Relaxed point defects in AgPS (Pnma)

Each is one defect in a periodic cell, named by the atoms that it adds and removes. Nearby atoms may have rearranged, and its site needn't be the most stable one. Unless it was free, the lattice is the bulk crystal's, which may come from another functional.

One Ag vacancy (Ag23P24S24, charge -1), loosely relaxed in r2SCAN:
71
Lattice="0 0 -11.7556 -11.9916 0 0 0 10.6242 -5.8778" pbc="T T T"
S -7.869 7.984 -16.043
P -11.971 7.978 -15.426
Ag -4.233 7.997 -15.24
Ag -7.757 6.177 -14.156
Ag -7.753 9.888 -14.213
P -0.01 6.205 -13.964
P -0.004 9.773 -13.958
S -4.12 6.196 -13.32
S -4.122 9.738 -13.318
S -10.134 2.594 -13.057
S -10.114 6.188 -13.122
S -10.102 9.743 -13.112
P -5.989 2.638 -12.497
P -6.015 6.19 -12.491
P -6.026 9.749 -12.505
Ag -1.73 2.627 -12.293
Ag -1.749 6.181 -12.298
Ag -1.745 9.733 -12.293
Ag -10.239 4.363 -11.226
Ag -10.232 7.955 -11.216
P -6.003 0.89 -11.004
P -5.986 4.428 -11.014
P -6.003 7.985 -11.022
S -7.951 0.895 -10.361
S -1.805 0.868 -10.368
S -1.87 4.401 -10.379
S -1.873 7.941 -10.385
S -7.872 4.419 -10.172
S -7.884 7.985 -10.168
P -11.855 0.869 -9.605
P -11.969 7.957 -9.551
P -11.966 4.396 -9.549
Ag -4.195 0.905 -9.387
Ag -4.233 4.438 -9.36
Ag -4.243 8.008 -9.375
Ag -7.744 2.476 -8.331
Ag -7.765 6.168 -8.274
Ag -7.826 9.724 -8.203
P -0.003 2.621 -8.088
P -0.01 6.201 -8.084
P -11.966 9.751 -8.058
S -4.116 2.649 -7.441
S -4.124 6.199 -7.45
S -4.092 9.731 -7.449
S -10.096 2.681 -7.253
S -10.118 6.246 -7.235
S -10.143 9.855 -7.154
P -6.02 2.639 -6.628
P -6.018 6.198 -6.616
P -5.989 9.745 -6.619
Ag -1.739 2.651 -6.416
Ag -1.756 6.2 -6.425
Ag -1.728 9.761 -6.413
Ag -10.23 0.896 -5.338
Ag -10.241 4.427 -5.347
Ag -10.238 8.047 -5.34
P -5.993 0.893 -5.133
P -6 4.426 -5.148
P -5.986 7.981 -5.137
S -1.875 0.867 -4.505
S -1.877 4.416 -4.506
S -1.872 7.951 -4.506
S -7.876 0.889 -4.288
S -7.887 4.42 -4.305
P -11.97 0.875 -3.672
P -11.971 4.419 -3.678
Ag -4.238 0.907 -3.48
Ag -4.248 4.443 -3.491
Ag -7.811 2.636 -2.339
P -11.968 2.655 -2.184
S -4.094 2.667 -1.572

One P vacancy (Ag24P23S24, charge +1), loosely relaxed in r2SCAN:
71
Lattice="0 0 -11.7556 -11.9916 0 0 0 10.6242 -5.8778" pbc="T T T"
S -7.939 7.977 -16.152
S -1.932 8.269 -16.191
P -0.016 7.974 -15.415
Ag -4.333 8.036 -15.205
Ag -7.761 6.191 -14.22
Ag -7.783 9.53 -14.133
P -0.046 6.151 -13.957
P -0.083 9.498 -13.783
S -4.19 6.203 -13.378
S -4.159 9.807 -13.351
S -3.956 2.674 -13.204
S -10.145 2.822 -13.186
S -10.133 6.25 -13.173
S -10.213 9.667 -13.079
P -5.889 2.629 -12.46
P -6.064 6.195 -12.505
P -6.029 9.74 -12.483
Ag -1.854 6.188 -12.379
Ag -1.894 9.598 -12.205
Ag -9.173 0.938 -11.865
Ag -1.618 2.264 -11.906
Ag -10.393 4.516 -11.225
Ag -10.13 7.795 -11.144
P -5.705 0.895 -10.963
P -6.01 4.454 -11.017
P -5.979 7.959 -11.002
S -2.015 4.421 -10.489
S -1.895 7.89 -10.357
S -7.96 4.436 -10.311
S -7.837 8.004 -10.088
S -7.556 0.889 -10.025
S -0.909 1.18 -9.6
P -0.151 4.511 -9.582
P -11.983 7.984 -9.555
Ag -3.641 1.067 -9.529
Ag -4.298 4.496 -9.322
Ag -4.262 7.865 -9.331
Ag -7.832 2.868 -8.288
Ag -7.828 6.08 -8.267
P -0.337 2.72 -8.194
Ag -7.739 9.88 -8.229
P -0.114 6.241 -8.069
P -0.028 9.766 -8.113
S -10.351 2.437 -7.592
S -4.131 9.771 -7.565
S -4.191 2.667 -7.446
S -4.141 6.191 -7.363
S -10.143 9.6 -7.263
S -10.219 6.024 -7.233
P -6.09 2.665 -6.64
P -6.063 6.184 -6.601
P -5.957 9.779 -6.603
Ag -1.851 9.621 -6.533
Ag -1.858 2.89 -6.314
Ag -1.782 6.425 -6.313
Ag -10.305 1.054 -5.451
Ag -10.347 4.087 -5.451
Ag -10.324 7.823 -5.366
P -6.035 0.915 -5.156
P -6.009 7.963 -5.153
P -6.06 4.408 -5.117
S -1.871 0.922 -4.553
S -7.95 0.883 -4.37
S -1.948 4.612 -4.434
S -7.967 4.387 -4.311
P -11.976 0.905 -3.694
P -0.049 4.361 -3.659
Ag -4.258 1.111 -3.514
Ag -4.334 4.313 -3.44
Ag -7.648 2.54 -2.381
P -0.085 2.593 -2.144

One P vacancy (Ag24P23S24, charge -1), loosely relaxed in r2SCAN:
71
Lattice="0 0 -11.7556 -11.9916 0 0 0 10.6242 -5.8778" pbc="T T T"
S -7.99 7.976 -16.163
P -0.248 7.844 -15.477
Ag -4.278 7.919 -15.227
P -0.556 9.661 -14.171
Ag -7.823 6.285 -14.125
Ag -7.966 9.535 -14.096
P -0.155 6.194 -13.92
S -10.555 10.082 -13.608
S -4.262 9.676 -13.304
S -10.084 2.903 -13.176
S -4.126 6.201 -13.214
S -10.24 6.484 -13.134
P -5.927 2.605 -12.467
P -6.049 6.182 -12.454
P -6.151 9.708 -12.487
Ag -1.772 2.831 -12.345
Ag -1.882 9.527 -12.162
Ag -1.757 5.928 -12.105
Ag -9.236 0.917 -11.906
Ag -10.507 8.511 -11.44
Ag -10.196 4.705 -11.257
P -5.781 0.864 -10.959
P -5.943 4.425 -10.993
P -6.115 7.987 -10.972
S -1.978 7.808 -10.293
S -1.762 4.108 -10.234
S -7.849 4.395 -10.202
S -8.045 7.975 -10.228
S -7.642 0.875 -10.052
S -1.285 0.39 -9.714
P -11.8 4.475 -9.487
P -0.067 8.139 -9.531
Ag -3.853 0.714 -9.446
Ag -4.207 4.321 -9.31
Ag -4.358 8.097 -9.33
Ag -7.836 6.204 -8.296
Ag -7.737 9.755 -8.254
Ag -7.735 2.72 -8.198
P -0.054 6.291 -8.156
P -11.722 2.796 -8.129
P -0.124 9.889 -8.065
S -4.206 6.179 -7.492
S -4.011 2.566 -7.376
S -10.177 6.204 -7.268
S -10.207 9.622 -7.275
S -4.029 9.707 -7.34
S -9.916 2.853 -7.037
P -5.93 2.624 -6.618
P -6.08 6.172 -6.626
P -5.953 9.74 -6.585
Ag -1.527 2.896 -6.518
Ag -1.805 5.946 -6.531
Ag -1.629 9.958 -6.126
Ag -10.328 0.837 -5.52
Ag -10.448 7.852 -5.319
Ag -10.196 4.581 -5.202
P -6.004 0.852 -5.132
P -5.953 4.442 -5.122
P -6.045 7.947 -5.125
S -2.063 7.752 -4.707
S -1.82 0.892 -4.595
S -1.905 4.343 -4.423
S -7.921 0.882 -4.348
S -7.807 4.413 -4.207
P -11.946 0.936 -3.696
P -0.006 4.452 -3.632
Ag -4.173 0.722 -3.526
Ag -4.257 4.566 -3.426
Ag -7.678 2.496 -2.368
P -11.988 2.708 -2.218
S -4.075 2.609 -1.632

One P vacancy (Ag24P23S24, charge -3), loosely relaxed in r2SCAN:
71
Lattice="0 0 -11.7556 -11.9916 0 0 0 10.6242 -5.8778" pbc="T T T"
S -7.871 7.984 -16.062
P -11.942 7.944 -15.335
Ag -4.149 8.166 -15.273
Ag -7.762 6.191 -14.142
Ag -7.812 9.674 -14.066
P -11.919 9.754 -14.098
P -0.083 6.155 -13.971
S -4.138 6.252 -13.315
S -4.082 9.779 -13.269
S -10.246 2.914 -13.181
S -10.152 6.292 -13.182
S -10.075 9.682 -13.032
P -6.053 2.64 -12.466
P -6.02 6.198 -12.47
P -5.982 9.742 -12.491
Ag -1.592 9.606 -12.355
Ag -1.755 6.154 -12.255
Ag -1.672 2.389 -12.149
Ag -9.499 0.921 -11.978
Ag -10.259 4.729 -11.17
Ag -10.318 7.941 -11.167
P -5.973 4.421 -10.997
P -5.994 7.974 -10.982
P -6.023 0.892 -10.944
S -1.81 4.396 -10.383
S -1.957 7.936 -10.366
S -1.846 0.869 -10.258
S -7.875 4.408 -10.184
S -7.89 7.969 -10.152
S -7.926 0.878 -10.14
Ag -4.123 0.926 -9.559
P -11.932 4.461 -9.469
P -0.067 8.017 -9.518
Ag -4.155 4.292 -9.384
Ag -4.269 7.983 -9.306
P -11.915 2.638 -8.265
Ag -7.789 6.154 -8.251
Ag -7.805 2.656 -8.196
Ag -7.849 9.798 -8.228
P -0.085 6.255 -8.087
P -0.159 9.759 -8.109
S -4.083 2.592 -7.405
S -4.144 6.134 -7.439
S -4.165 9.725 -7.412
S -10.168 6.124 -7.268
S -10.255 9.531 -7.276
S -10.074 2.705 -7.187
P -5.981 2.64 -6.621
P -6.026 6.188 -6.595
P -6.056 9.755 -6.591
Ag -1.585 2.819 -6.515
Ag -1.762 6.243 -6.374
Ag -1.711 10.044 -6.314
Ag -10.339 0.887 -5.399
Ag -10.314 4.366 -5.288
Ag -10.263 7.707 -5.277
P -5.966 0.893 -5.114
P -5.994 4.436 -5.111
P -5.969 7.992 -5.122
S -1.851 0.887 -4.601
S -1.961 4.433 -4.504
S -1.811 7.989 -4.507
S -7.891 0.884 -4.34
S -7.894 4.422 -4.287
P 0 0.877 -3.669
P -0.074 4.364 -3.647
Ag -4.153 0.918 -3.48
Ag -4.274 4.441 -3.422
Ag -7.83 2.558 -2.36
P -0.158 2.645 -2.228
S -4.156 2.665 -1.518

One P vacancy (Ag24P23S24, charge -2, atomic moments summing to 0.6 μB), loosely relaxed in r2SCAN:
71
Lattice="0 0 -11.7556 -11.9916 0 0 0 10.6242 -5.8778" pbc="T T T"
S -7.89 7.981 -16.077
P -11.985 7.943 -15.371
Ag -4.19 8.103 -15.264
Ag -7.764 6.197 -14.152
Ag -7.831 9.668 -14.079
P -0.087 6.177 -13.952
P -0.024 9.711 -14.048
S -4.149 6.237 -13.321
S -4.115 9.769 -13.301
S -10.206 2.904 -13.193
S -10.158 6.3 -13.17
S -10.144 9.713 -13.096
P -6.015 2.634 -12.465
P -6.032 6.198 -12.474
P -6.005 9.741 -12.496
Ag -1.788 6.121 -12.264
Ag -1.691 9.654 -12.314
Ag -1.635 2.348 -12.112
Ag -9.434 0.915 -11.971
Ag -10.263 4.684 -11.185
Ag -10.286 7.968 -11.177
P -5.968 0.89 -10.951
P -5.977 4.426 -10.998
P -6.003 7.977 -10.989
S -1.829 4.358 -10.389
S -1.953 7.926 -10.391
S -1.702 0.864 -10.166
S -7.883 4.407 -10.196
S -7.862 0.88 -10.123
S -7.895 7.976 -10.148
Ag -4.042 0.888 -9.556
P -11.938 4.438 -9.484
P -0.067 8.02 -9.543
Ag -4.182 4.324 -9.37
Ag -4.273 8.007 -9.316
Ag -7.798 6.142 -8.257
P -11.922 2.657 -8.206
Ag -7.8 2.665 -8.204
Ag -7.813 9.817 -8.236
P -0.092 6.229 -8.102
P -0.15 9.77 -8.108
S -4.084 2.598 -7.414
S -4.155 6.151 -7.449
S -4.128 9.724 -7.4
S -10.183 6.131 -7.27
S -10.241 9.543 -7.288
S -10.066 2.722 -7.179
P -5.983 2.64 -6.627
P -6.037 6.184 -6.602
P -6.026 9.754 -6.595
Ag -1.62 2.859 -6.491
Ag -1.782 6.193 -6.395
Ag -1.668 10.045 -6.249
Ag -10.331 0.898 -5.415
Ag -10.298 4.401 -5.282
Ag -10.279 7.75 -5.293
P -5.977 0.892 -5.125
P -5.996 4.429 -5.117
P -5.986 7.981 -5.13
S -1.868 0.915 -4.588
S -1.969 4.455 -4.473
S -1.856 7.988 -4.542
S -7.903 0.882 -4.356
S -7.89 4.413 -4.281
P -0.005 0.896 -3.687
P -0.071 4.393 -3.654
Ag -4.189 0.915 -3.467
Ag -4.299 4.413 -3.414
Ag -7.777 2.536 -2.368
P -0.126 2.657 -2.217
S -4.11 2.659 -1.501

One interstitial Ag atom (Ag25P24S24, charge +1), loosely relaxed in r2SCAN:
73
Lattice="0 0 -11.7556 -11.9916 0 0 0 10.6242 -5.8778" pbc="T T T"
S -7.894 7.982 -16.102
P -0.028 7.951 -15.422
Ag -4.245 7.943 -15.235
Ag -7.702 6.175 -14.179
Ag -7.795 9.527 -14.08
P -0.043 6.194 -13.985
P -0.05 9.706 -13.876
S -4.091 6.179 -13.313
S -4.111 9.692 -13.313
S -10.118 6.421 -13.219
S -10.132 9.833 -13.098
P -5.876 2.627 -12.462
P -5.983 6.185 -12.492
P -6 9.715 -12.487
Ag -1.635 2.585 -12.262
Ag -1.736 6.212 -12.277
Ag -1.793 9.655 -12.238
Ag -8.943 2.404 -11.677
Ag -10.279 4.88 -11.235
Ag -10.241 8.028 -11.187
Ag -10.388 0.185 -11.034
P -5.885 0.853 -10.992
P -5.914 4.446 -11.008
P -5.984 7.966 -11.006
S -1.836 4.392 -10.402
S -1.896 0.89 -10.322
S -1.898 7.923 -10.331
S -7.836 4.424 -10.209
S -7.879 7.948 -10.171
S -7.79 0.865 -10.132
P -11.951 4.432 -9.552
P -0.032 0.827 -9.453
P -11.984 7.956 -9.538
Ag -4.222 0.866 -9.288
Ag -4.18 4.474 -9.346
Ag -4.27 8.003 -9.334
Ag -7.759 6.195 -8.253
Ag -7.651 9.741 -8.3
Ag -7.742 2.681 -8.226
P -0.017 6.208 -8.063
P -0.035 9.752 -8.112
P -11.96 2.675 -8.05
S -4.096 2.659 -7.452
S -4.111 6.211 -7.442
S -4.071 9.744 -7.434
S -10.083 9.83 -7.362
S -10.075 2.711 -7.227
S -10.111 6.225 -7.236
P -5.981 2.65 -6.609
P -6 6.179 -6.612
P -5.96 9.725 -6.606
Ag -1.746 2.715 -6.433
Ag -1.761 6.259 -6.432
Ag -1.715 9.808 -6.398
Ag -10.285 7.926 -5.357
Ag -10.238 0.938 -5.324
Ag -10.25 4.451 -5.302
P -5.966 0.876 -5.153
P -5.969 4.426 -5.134
P -5.979 7.956 -5.14
S -1.905 0.899 -4.555
S -1.974 4.486 -4.564
S -1.902 8.007 -4.52
S -7.871 0.864 -4.342
S -7.863 4.409 -4.304
P -0.016 0.846 -3.727
P -0.094 4.385 -3.735
Ag -4.232 0.894 -3.481
Ag -4.258 4.437 -3.452
Ag -7.511 2.545 -2.463
P -0.042 2.645 -2.289
S -10.076 3.131 -1.874
S -4 2.64 -1.55

One interstitial Ag atom (Ag25P24S24, charge -1), loosely relaxed in r2SCAN:
73
Lattice="0 0 -11.7556 -11.9916 0 0 0 10.6242 -5.8778" pbc="T T T"
S -7.897 7.97 -16.033
P -0.046 7.768 -15.376
Ag -4.308 7.944 -15.221
Ag -7.72 6.058 -14.182
Ag -7.834 9.748 -14.128
P -0.07 6.041 -13.989
P -0.105 9.407 -13.877
S -4.119 6.18 -13.32
S -10.129 6.268 -13.266
S -4.178 9.736 -13.347
S -10.22 2.688 -13.17
S -10.184 9.713 -13.09
P -6.008 2.645 -12.497
P -6.013 6.172 -12.492
P -6.056 9.74 -12.492
Ag -1.748 6.142 -12.265
Ag -1.866 9.598 -12.262
Ag -1.726 2.711 -12.148
Ag -10.249 8.132 -11.132
Ag -10.157 0.051 -10.965
P -5.969 0.888 -11.009
P -5.992 4.425 -11.01
Ag -10.238 5.266 -11.004
P -6.014 7.973 -11.018
Ag -11.125 2.645 -10.872
S -1.822 0.807 -10.317
S -1.845 4.527 -10.29
S -1.919 7.952 -10.301
S -7.864 0.911 -10.185
S -7.907 4.409 -10.23
S -7.886 7.961 -10.142
P -0.034 8.2 -9.489
P -11.949 0.5 -9.361
Ag -4.188 0.942 -9.381
Ag -4.221 4.395 -9.373
P -11.964 4.811 -9.339
Ag -4.294 8.019 -9.348
P -11.894 2.622 -8.409
Ag -7.742 2.678 -8.261
Ag -7.836 6.11 -8.256
Ag -7.725 9.832 -8.301
P -0.067 9.927 -8.091
P -0.102 6.546 -8.007
S -4.185 6.19 -7.468
S -4.075 2.649 -7.415
S -10.126 9.688 -7.363
S -4.124 9.746 -7.444
S -10.071 2.637 -7.345
S -10.183 6.229 -7.213
Ag -1.577 2.637 -6.625
P -5.987 2.652 -6.632
P -6.061 6.173 -6.614
P -6.016 9.748 -6.614
Ag -1.87 6.366 -6.401
Ag -1.758 9.798 -6.386
Ag -10.332 0.974 -5.417
Ag -10.339 4.306 -5.439
Ag -10.269 7.803 -5.263
P -6.01 0.9 -5.142
P -6.011 4.418 -5.135
P -6.021 7.961 -5.144
S -1.899 0.897 -4.621
S -1.901 4.403 -4.644
S -7.925 0.908 -4.358
S -7.931 4.399 -4.36
S -1.934 7.991 -4.432
P -0.035 0.97 -3.721
P -0.038 4.354 -3.738
Ag -4.218 0.956 -3.511
Ag -4.206 4.401 -3.512
Ag -7.789 2.623 -2.38
P -0.122 2.68 -2.264
S -4.099 2.651 -1.54

One interstitial Ag atom (Ag25P24S24, charge -3), loosely relaxed in r2SCAN:
73
Lattice="0 0 -11.7556 -11.9916 0 0 0 10.6242 -5.8778" pbc="T T T"
S -1.959 8.002 -16.132
P -0.03 7.889 -15.368
Ag -4.365 7.951 -15.16
Ag -7.692 9.627 -14.196
Ag -7.846 6.384 -14.133
P -0.089 6.125 -13.932
P -0.022 9.625 -13.946
S -4.072 9.786 -13.33
S -4.168 6.214 -13.25
S -10.089 9.674 -13.176
S -10.196 6.155 -13.067
P -6.185 2.351 -12.467
P -5.982 9.852 -12.512
P -6.103 6.377 -12.44
Ag -1.718 9.767 -12.245
Ag -1.706 6.132 -12.105
Ag -0.912 2.835 -11.783
Ag -3.385 3.909 -11.375
Ag -10.377 4.146 -11.378
Ag -10.211 1 -11.266
P -6.087 4.496 -11.293
Ag -10.121 8.012 -11.16
P -5.991 0.686 -11.077
P -5.877 8.113 -11.067
S -1.791 0.874 -10.391
S -8.013 4.409 -10.401
S -1.767 7.995 -10.349
S -7.862 0.817 -10.164
S -7.752 7.967 -10.165
S -1.933 4.683 -9.652
P -11.897 0.747 -9.496
P -11.898 4.187 -9.477
P -11.86 8.025 -9.472
Ag -4.208 0.869 -9.444
Ag -4.178 7.852 -9.327
Ag -4.885 4.82 -9.192
Ag -7.788 2.784 -8.386
Ag -7.521 5.994 -8.428
Ag -7.868 9.736 -8.28
P -0.013 2.493 -8.075
P -11.842 6.283 -8.117
P -0.102 9.802 -8.104
S -4.211 2.722 -7.563
S -4.213 9.674 -7.446
S -9.894 6.241 -7.34
S -10.112 2.611 -7.215
S -4.025 6.207 -7.221
S -10.221 9.766 -7.204
P -6.073 2.71 -6.65
P -6.109 9.542 -6.592
Ag -1.846 2.611 -6.469
P -5.988 6.099 -6.55
Ag -1.837 9.652 -6.412
Ag -1.426 6.366 -6.315
Ag -10.442 0.809 -5.417
Ag -10.168 4.548 -5.373
Ag -10.491 7.829 -5.449
P -6 0.956 -5.231
P -5.941 4.378 -5.092
P -6.037 7.844 -5.129
S -7.952 0.751 -4.574
S -1.869 4.446 -4.563
S -1.992 0.895 -4.463
S -7.982 7.94 -4.424
S -7.815 4.372 -4.208
P -0.069 0.919 -3.669
P -11.964 4.454 -3.716
Ag -4.376 0.874 -3.448
Ag -4.213 4.36 -3.368
Ag -7.625 2.252 -2.59
P -0.015 2.718 -2.283
S -10.018 2.587 -1.676
S -4.214 2.532 -1.459

One interstitial P atom (Ag24P25S24, charge +1), loosely relaxed in r2SCAN:
73
Lattice="0 0 -11.7556 -11.9916 0 0 0 10.6242 -5.8778" pbc="T T T"
P -0.022 7.956 -15.434
Ag -4.246 8.04 -15.213
Ag -7.733 6.24 -14.176
P -0.004 6.179 -13.967
Ag -7.888 9.125 -13.964
P -0.082 9.722 -13.968
S -4.066 6.219 -13.261
S -4.191 9.726 -13.277
S -10.068 2.649 -13.217
S -10.096 6.179 -13.141
S -10.211 9.709 -13.095
P -5.77 2.702 -12.795
P -5.982 6.2 -12.508
P -6.059 9.618 -12.405
Ag -1.707 2.553 -12.289
Ag -1.681 6.172 -12.269
Ag -1.82 9.742 -12.32
P -5.824 1.011 -11.312
Ag -10.405 4.344 -11.313
Ag -10.249 0.928 -11.208
P -5.851 4.327 -11.164
Ag -10.292 7.928 -11.237
P -5.951 7.868 -10.948
S -7.821 3.793 -10.563
P -7.874 1.409 -10.533
S -1.898 4.385 -10.413
S -1.859 7.944 -10.401
S -1.964 0.859 -10.34
S -7.903 7.687 -10.227
P -0.046 0.87 -9.567
P -0.024 4.395 -9.547
P -11.973 7.957 -9.545
Ag -4.249 4.431 -9.368
Ag -4.169 7.859 -9.361
Ag -4.428 0.889 -9.314
S -7.475 0.961 -8.637
Ag -7.81 9.54 -8.354
P -0.115 2.654 -8.075
P -0.019 6.2 -8.092
Ag -7.759 6.451 -8.082
P -0.034 9.745 -8.078
Ag -7.997 3.536 -7.904
S -4.093 9.724 -7.548
S -4.206 2.675 -7.442
S -4.053 6.164 -7.424
S -10.114 6.178 -7.251
S -10.258 2.655 -7.176
S -10.133 9.767 -7.239
P -5.992 9.745 -6.753
P -5.922 6.25 -6.565
P -6.043 2.833 -6.529
Ag -1.866 2.612 -6.438
Ag -1.703 6.255 -6.407
Ag -1.775 9.815 -6.413
Ag -10.339 7.97 -5.383
Ag -10.241 0.831 -5.338
Ag -10.179 4.436 -5.3
P -6.079 0.879 -5.159
P -5.948 8.083 -5.164
P -5.898 4.55 -5.05
S -1.815 4.417 -4.578
S -1.884 0.853 -4.538
S -1.91 7.959 -4.511
S -7.899 8.062 -4.473
S -7.941 0.8 -4.275
S -7.829 4.503 -4.289
P -11.989 0.856 -3.703
P -11.951 4.408 -3.688
Ag -4.262 0.818 -3.608
Ag -4.089 4.676 -3.515
Ag -7.689 2.655 -2.497
P -11.983 2.637 -2.231
S -3.898 2.671 -1.849

One interstitial P atom (Ag24P25S24, charge +3), loosely relaxed in r2SCAN:
73
Lattice="0 0 -11.7556 -11.9916 0 0 0 10.6242 -5.8778" pbc="T T T"
S -7.928 7.964 -16.117
P -11.962 7.963 -15.48
Ag -4.308 7.876 -15.19
Ag -7.834 6.237 -14.162
Ag -7.768 9.602 -14.176
P -0.027 6.21 -14.012
P -0.005 9.709 -13.974
S -4.182 6.063 -13.264
S -4.13 9.647 -13.297
S -10.108 9.747 -13.169
S -10.168 6.173 -13.111
S -3.872 2.741 -12.534
P -6.104 6.21 -12.495
P -6.053 9.717 -12.511
Ag -1.805 6.596 -12.446
P -5.984 2.644 -12.306
Ag -1.739 9.683 -12.297
Ag -1.115 2.482 -12.193
Ag -10.292 4.208 -11.358
Ag -10.286 1.064 -11.345
Ag -10.265 7.969 -11.28
P -6.019 7.994 -11.016
P -6.131 0.812 -10.93
P -6.173 4.497 -10.946
S -1.829 4.549 -10.563
P -3.293 2.76 -10.463
S -1.852 0.739 -10.423
S -1.925 7.936 -10.331
S -7.926 7.977 -10.226
S -8.009 0.891 -10.143
S -8.038 4.444 -10.14
P -11.911 0.868 -9.562
P -11.926 4.381 -9.59
P -11.97 7.945 -9.603
Ag -4.326 8.1 -9.29
Ag -4.448 0.745 -9.219
Ag -4.544 4.59 -9.19
Ag -7.784 6.284 -8.284
Ag -7.806 9.663 -8.282
Ag -7.814 2.623 -8.234
P -0.08 2.643 -8.074
P -0.03 6.212 -8.112
P -0.015 9.734 -8.141
S -4.166 2.65 -7.385
S -4.143 6.294 -7.418
S -4.164 9.924 -7.368
S -10.194 2.691 -7.254
S -10.136 6.225 -7.299
S -10.15 9.794 -7.251
P -6.068 2.652 -6.582
P -6.066 6.21 -6.619
P -6.09 9.724 -6.606
Ag -1.779 9.441 -6.541
Ag -1.808 2.65 -6.436
Ag -1.745 6.244 -6.41
Ag -10.144 0.843 -5.384
Ag -10.158 4.498 -5.365
Ag -10.272 7.99 -5.412
P -5.994 0.871 -5.153
P -6.003 4.445 -5.143
P -6.015 7.953 -5.14
S -1.848 0.886 -4.563
S -1.864 4.401 -4.554
S -1.913 7.987 -4.475
S -7.859 0.877 -4.28
S -7.865 4.418 -4.265
P -11.926 0.828 -3.78
P -11.947 4.462 -3.764
Ag -4.163 0.553 -3.632
Ag -4.17 4.775 -3.627
Ag -7.376 2.61 -2.461
P -11.802 2.646 -2.375
S -9.875 2.676 -1.621

One interstitial P atom (Ag24P25S24, charge -1), loosely relaxed in r2SCAN:
73
Lattice="0 0 -11.7556 -11.9916 0 0 0 10.6242 -5.8778" pbc="T T T"
S -7.945 7.944 -16.066
P -0.091 7.726 -15.3
Ag -4.329 7.889 -15.198
Ag -7.882 6.187 -14.1
Ag -7.857 9.661 -14.111
P -0.176 9.532 -13.988
P -0.178 6.034 -13.86
S -4.18 6.145 -13.285
S -4.19 9.653 -13.29
S -3.972 2.642 -13.199
S -10.262 9.839 -13.211
S -10.262 6.316 -13.076
P -6.082 6.131 -12.479
P -6.075 9.697 -12.466
P -5.895 2.574 -12.447
Ag -1.84 9.628 -12.266
Ag -1.437 2.615 -12.082
Ag -1.871 5.944 -12.135
Ag -9.452 1.466 -11.878
Ag -10.208 4.437 -11.268
Ag -10.28 8.174 -11.233
P -5.859 0.827 -10.97
P -5.977 4.395 -10.988
P -6.055 7.922 -10.995
S -2.12 0.7 -10.511
S -1.916 7.907 -10.345
S -7.761 0.855 -10.176
S -7.867 4.381 -10.163
P -0.174 0.057 -10.067
S -1.779 4.316 -10.145
S -7.94 7.944 -10.149
P -10.962 1.728 -9.772
P -0.009 8.072 -9.548
P -11.844 4.656 -9.433
Ag -4.297 7.77 -9.377
Ag -4.245 4.442 -9.313
Ag -4.237 0.877 -9.207
Ag -7.769 6.14 -8.256
Ag -7.788 2.568 -8.223
Ag -7.893 9.767 -8.219
P -11.685 2.857 -8.082
P -0.127 9.814 -8.092
P -0.014 6.406 -8.046
S -4.28 9.672 -7.615
S -4.062 2.638 -7.373
S -4.138 6.154 -7.365
S -10.105 6.385 -7.225
S -10.244 9.882 -7.214
S -9.933 2.937 -6.937
P -5.984 2.626 -6.612
Ag -1.556 2.588 -6.554
P -6.048 6.15 -6.571
Ag -1.994 9.618 -6.566
P -6.075 9.71 -6.608
Ag -1.751 6.39 -6.407
Ag -10.332 0.898 -5.401
Ag -10.371 8.023 -5.253
Ag -10.195 4.73 -5.157
P -5.997 0.863 -5.135
P -5.967 4.402 -5.087
P -6.036 7.939 -5.118
S -1.935 0.89 -4.589
S -1.925 4.426 -4.646
S -7.923 0.828 -4.384
S -1.97 7.923 -4.4
S -7.817 4.362 -4.186
P -0.053 0.862 -3.724
P -0.092 4.385 -3.705
Ag -4.25 1.059 -3.471
Ag -4.177 4.342 -3.451
Ag -7.553 2.344 -2.395
P -0.05 2.646 -2.294
S -10.058 3.035 -1.899

One interstitial P atom (Ag24P25S24, charge -3), loosely relaxed in r2SCAN:
73
Lattice="0 0 -11.7556 -11.9916 0 0 0 10.6242 -5.8778" pbc="T T T"
S -7.98 7.975 -16.004
S -2.006 8.156 -15.898
P -0.062 7.924 -15.202
Ag -4.434 7.967 -15.127
Ag -7.884 6.112 -14.056
Ag -7.848 9.759 -14.087
P -0.211 6.033 -14
P -0.041 9.537 -13.78
S -4.185 6.174 -13.281
S -3.914 2.647 -13.17
S -4.141 9.693 -13.215
S -10.31 6.153 -13.114
S -10.085 9.541 -12.973
P -5.821 2.662 -12.358
P -6.06 6.193 -12.428
P -6.054 9.759 -12.449
Ag -1.374 2.728 -12.339
Ag -9.346 1.25 -12.172
Ag -9.291 4.029 -12.225
Ag -1.797 6.046 -12.172
Ag -1.758 9.206 -12.173
Ag -10.39 7.824 -11.068
P -11.129 2.726 -11.039
P -5.864 0.844 -10.912
P -5.868 4.502 -10.917
P -6.056 8.012 -10.941
S -1.779 0.945 -10.349
S -1.823 4.385 -10.272
S -7.793 0.879 -10.193
S -7.801 4.427 -10.207
S -2.012 7.809 -10.139
S -7.94 7.983 -10.095
P -11.724 1.16 -9.696
P -11.76 4.382 -9.642
P -0.092 7.902 -9.36
Ag -4.051 0.804 -9.308
Ag -4.109 4.659 -9.27
Ag -4.377 7.953 -9.242
Ag -7.873 2.645 -8.258
Ag -7.859 6.104 -8.219
Ag -7.894 9.853 -8.175
P -11.975 2.748 -8.081
P -0.212 9.779 -8.127
P -0.146 6.311 -7.878
S -4.191 2.671 -7.485
S -4.184 9.763 -7.417
S -4.147 6.256 -7.267
S -10.15 6.345 -7.158
S -10.314 9.753 -7.231
S -10.117 2.667 -7.131
P -6.063 2.655 -6.627
P -6.082 6.181 -6.558
P -6.057 9.77 -6.562
Ag -1.777 2.703 -6.478
Ag -1.783 9.823 -6.282
Ag -1.753 6.822 -6.203
Ag -10.303 0.762 -5.405
Ag -10.291 4.547 -5.376
Ag -10.419 7.949 -5.205
P -5.987 0.912 -5.119
P -6.002 4.424 -5.099
P -6.089 7.956 -5.08
S -2.095 0.77 -4.746
S -2.087 4.583 -4.702
S -7.887 0.908 -4.32
S -7.889 4.412 -4.276
P -0.197 0.77 -3.929
P -0.193 4.408 -3.904
Ag -4.241 1.048 -3.428
Ag -4.248 4.308 -3.411
S -10.077 2.636 -2.662
P -0.148 2.588 -2.638
Ag -7.423 2.602 -2.365
